Relaxed structures: Fm-3m Pt(110) on Fm-3m Li3Sb(110)

8 cells of Pt(110) on 3 of Li3Sb(110), with [001] along [1-1-2]; the film is strained by +1.5% and +1.5% in the plane and −1.6% along its normal. The learned potential PET-MAD placed the film on the substrate, for up to three pairs of terminations. DFT then relaxed up to 6 Å on each side of the interface, with the rest of the substrate held and the rest of the film rigid, and the same atoms of each slab alone.

The interface (Li90Pt72Sb30), relaxed in r2SCAN+rVV10:
192
Lattice="4.6144 6.5257 0 -9.2287 6.5257 0 0 0 48" pbc="T T F"
Li 0.006 1.407 7.249
Li -4.608 7.933 7.249
Li 0.006 7.933 7.249
Li -4.608 5.12 7.257
Li 0.006 5.12 7.257
Sb -6.916 6.53 7.31
Sb -2.302 6.53 7.31
Sb 2.312 6.53 7.31
Li -4.608 11.645 7.257
Li -2.3 3.261 7.579
Li -6.914 9.786 7.579
Li -2.3 9.786 7.579
Sb -4.613 3.265 9.483
Sb 0.001 3.265 9.483
Sb -4.613 9.79 9.483
Li -6.921 4.956 9.609
Li -2.307 4.956 9.609
Li 2.308 4.956 9.609
Li -4.617 6.526 9.592
Li -0.003 6.526 9.592
Li 4.611 6.526 9.592
Li -6.92 8.098 9.61
Li -2.306 8.098 9.61
Li 2.308 8.098 9.61
Li 0 1.631 11.875
Li -2.307 3.263 11.875
Li 2.307 3.263 11.875
Li -4.614 4.894 11.875
Li 0 4.894 11.875
Sb -6.921 6.526 11.875
Sb -2.307 6.526 11.875
Sb 2.307 6.526 11.875
Li -4.614 8.157 11.875
Li 0 8.157 11.875
Li -2.307 9.789 11.875
Li -4.614 11.42 11.875
Li 0 0 14.182
Li -2.307 1.631 14.182
Sb -4.614 3.263 14.182
Sb 0 3.263 14.182
Li -6.921 4.894 14.182
Li -2.307 4.894 14.182
Li 2.307 4.894 14.182
Li -4.614 6.526 14.182
Li 0 6.526 14.182
Li -6.921 8.157 14.182
Li -2.307 8.157 14.182
Sb -4.614 9.789 14.182
Li 0 1.631 16.489
Li -2.307 3.263 16.489
Li 2.307 3.263 16.489
Li -4.614 4.894 16.489
Li 0 4.894 16.489
Sb -6.921 6.526 16.489
Sb -2.307 6.526 16.489
Sb 2.307 6.526 16.489
Li -4.614 8.157 16.489
Li 0 8.157 16.489
Li -2.307 9.789 16.489
Li -4.614 11.42 16.489
Li 0 0 18.797
Li -2.307 1.631 18.797
Sb -4.614 3.263 18.797
Sb 0 3.263 18.797
Li -6.921 4.894 18.797
Li -2.307 4.894 18.797
Li 2.307 4.894 18.797
Li -4.614 6.526 18.797
Li 0 6.526 18.797
Li -6.921 8.157 18.797
Li -2.307 8.157 18.797
Sb -4.614 9.789 18.797
Li 0 1.631 21.104
Li -2.307 3.263 21.104
Li 2.307 3.263 21.104
Li -4.614 4.894 21.104
Li 0 4.894 21.104
Sb -6.921 6.526 21.104
Sb -2.307 6.526 21.104
Sb 2.307 6.526 21.104
Li -4.614 8.157 21.104
Li 0 8.157 21.104
Li -2.307 9.789 21.104
Li -4.614 11.42 21.104
Li 0 0 23.411
Li -2.307 1.631 23.411
Sb -4.614 3.263 23.411
Sb 0 3.263 23.411
Li -6.921 4.894 23.411
Li -2.307 4.894 23.411
Li 2.307 4.894 23.411
Li -4.614 6.526 23.411
Li 0 6.526 23.411
Li -6.921 8.157 23.411
Li -2.307 8.157 23.411
Sb -4.614 9.789 23.411
Li -2.041 2.92 25.529
Li 2.014 3.604 25.535
Li 0.093 1.341 25.643
Li -4.573 4.783 25.594
Li -0.117 5.186 25.649
Li -4.684 8.267 25.594
Sb -6.851 6.34 25.719
Sb 2.298 6.523 25.72
Sb -2.403 6.714 25.725
Li 0.007 8.093 25.874
Li -4.642 11.481 25.854
Li -2.327 9.781 27.004
Li -4.633 6.524 27.442
Sb -0.019 3.26 27.464
Li -2.186 4.828 27.571
Li -7.084 8.215 27.572
Li -0.218 0.624 28.663
Li -2.36 2.16 28.686
Sb -4.606 3.97 28.712
Li 2.317 4.385 28.665
Li -7.035 5.708 28.724
Li 0.149 5.889 28.677
Li -2.248 7.34 28.725
Sb -4.677 9.08 28.713
Pt -2.336 9.788 29.826
Pt -4.645 6.526 29.914
Pt -2.353 4.887 30.02
Pt -6.938 8.163 30.021
Pt -0.008 8.154 30.001
Pt -4.664 11.422 30.002
Pt -0.031 3.262 30.055
Pt 2.275 6.526 30.148
Pt -0.003 0.8 31.316
Pt -0.06 5.725 31.318
Pt -2.33 2.448 31.382
Pt -4.678 4.101 31.427
Pt 2.268 4.078 31.378
Pt -6.967 5.716 31.354
Pt -2.324 7.336 31.354
Pt -4.615 8.949 31.427
Pt -0.031 3.262 32.734
Pt -2.34 9.788 32.731
Pt -2.32 4.892 32.777
Pt -4.646 6.525 32.763
Pt 2.276 6.524 32.818
Pt -0.019 8.137 32.771
Pt -6.973 8.158 32.777
Pt -4.659 11.438 32.771
Pt -0.026 0.823 34.116
Pt -2.329 2.455 34.123
Pt -4.654 4.073 34.112
Pt 2.265 4.068 34.122
Pt -6.955 5.705 34.104
Pt -0.038 5.7 34.116
Pt -2.337 7.344 34.104
Pt -4.639 8.976 34.112
Pt -0.032 3.262 35.498
Pt -2.34 4.893 35.498
Pt -4.647 6.525 35.498
Pt 2.275 6.525 35.498
Pt -6.954 8.156 35.498
Pt -0.032 8.156 35.498
Pt -2.34 9.788 35.498
Pt -4.647 11.419 35.498
Pt -0.03 0.816 36.834
Pt -2.337 2.447 36.834
Pt -4.644 4.079 36.834
Pt 2.277 4.079 36.834
Pt -6.952 5.71 36.834
Pt -0.03 5.71 36.834
Pt -2.337 7.342 36.834
Pt -4.644 8.973 36.834
Pt -0.027 3.265 38.181
Pt -2.334 4.897 38.181
Pt -4.641 6.528 38.181
Pt 2.28 6.528 38.181
Pt -6.948 8.16 38.181
Pt -0.027 8.16 38.181
Pt -2.334 9.791 38.181
Pt -4.641 11.422 38.181
Pt -0.02 0.82 39.686
Pt -2.327 2.451 39.686
Pt -4.634 4.083 39.686
Pt 2.288 4.083 39.686
Pt -6.941 5.714 39.686
Pt -0.02 5.714 39.686
Pt -2.327 7.346 39.686
Pt -4.634 8.977 39.686
Pt -0.017 3.267 40.807
Pt -2.324 4.898 40.807
Pt -4.631 6.53 40.807
Pt 2.291 6.53 40.807
Pt -6.938 8.161 40.807
Pt -0.017 8.161 40.807
Pt -2.324 9.793 40.807
Pt -4.631 11.424 40.807

The strained slab of Fm-3m Pt(110) alone (Pt72), relaxed in r2SCAN+rVV10:
72
Lattice="4.6144 6.5257 0 -9.2287 6.5257 0 0 0 24" pbc="T T F"
Pt -0.011 3.246 6.702
Pt -2.318 4.878 6.702
Pt -4.625 6.509 6.702
Pt 2.297 6.509 6.702
Pt -6.932 8.141 6.702
Pt -0.011 8.141 6.702
Pt -2.318 9.772 6.702
Pt -4.626 11.404 6.702
Pt -0.016 0.801 7.817
Pt -2.324 2.432 7.816
Pt -4.631 4.064 7.817
Pt 2.29 4.064 7.817
Pt -6.938 5.695 7.817
Pt -0.017 5.695 7.817
Pt -2.324 7.326 7.817
Pt -4.631 8.958 7.817
Pt -0.033 3.251 9.327
Pt -2.341 4.883 9.327
Pt -4.648 6.514 9.327
Pt 2.274 6.514 9.327
Pt -6.955 8.146 9.327
Pt -0.033 8.145 9.327
Pt -2.34 9.777 9.327
Pt -4.648 11.408 9.327
Pt -0.037 0.804 10.635
Pt -2.345 2.436 10.635
Pt -4.652 4.067 10.635
Pt 2.27 4.067 10.635
Pt -6.959 5.699 10.634
Pt -0.038 5.699 10.635
Pt -2.345 7.33 10.635
Pt -4.652 8.961 10.635
Pt -0.038 3.251 12.014
Pt -2.345 4.882 12.014
Pt -4.652 6.514 12.014
Pt 2.269 6.514 12.014
Pt -6.96 8.145 12.014
Pt -0.038 8.145 12.014
Pt -2.345 9.776 12.014
Pt -4.652 11.408 12.014
Pt -0.036 0.805 13.351
Pt -2.343 2.436 13.351
Pt -4.65 4.068 13.351
Pt 2.271 4.068 13.351
Pt -6.957 5.699 13.351
Pt -0.036 5.699 13.351
Pt -2.343 7.33 13.351
Pt -4.65 8.962 13.351
Pt -0.033 3.254 14.698
Pt -2.34 4.886 14.698
Pt -4.647 6.517 14.698
Pt 2.275 6.517 14.698
Pt -6.954 8.148 14.698
Pt -0.033 8.148 14.698
Pt -2.34 9.78 14.698
Pt -4.647 11.411 14.698
Pt -0.025 0.809 16.203
Pt -2.332 2.44 16.203
Pt -4.64 4.072 16.203
Pt 2.282 4.072 16.203
Pt -6.947 5.703 16.203
Pt -0.025 5.703 16.203
Pt -2.332 7.335 16.203
Pt -4.64 8.966 16.203
Pt -0.022 3.256 17.323
Pt -2.329 4.887 17.323
Pt -4.637 6.519 17.323
Pt 2.285 6.518 17.323
Pt -6.944 8.15 17.323
Pt -0.022 8.15 17.323
Pt -2.329 9.781 17.323
Pt -4.637 11.413 17.323
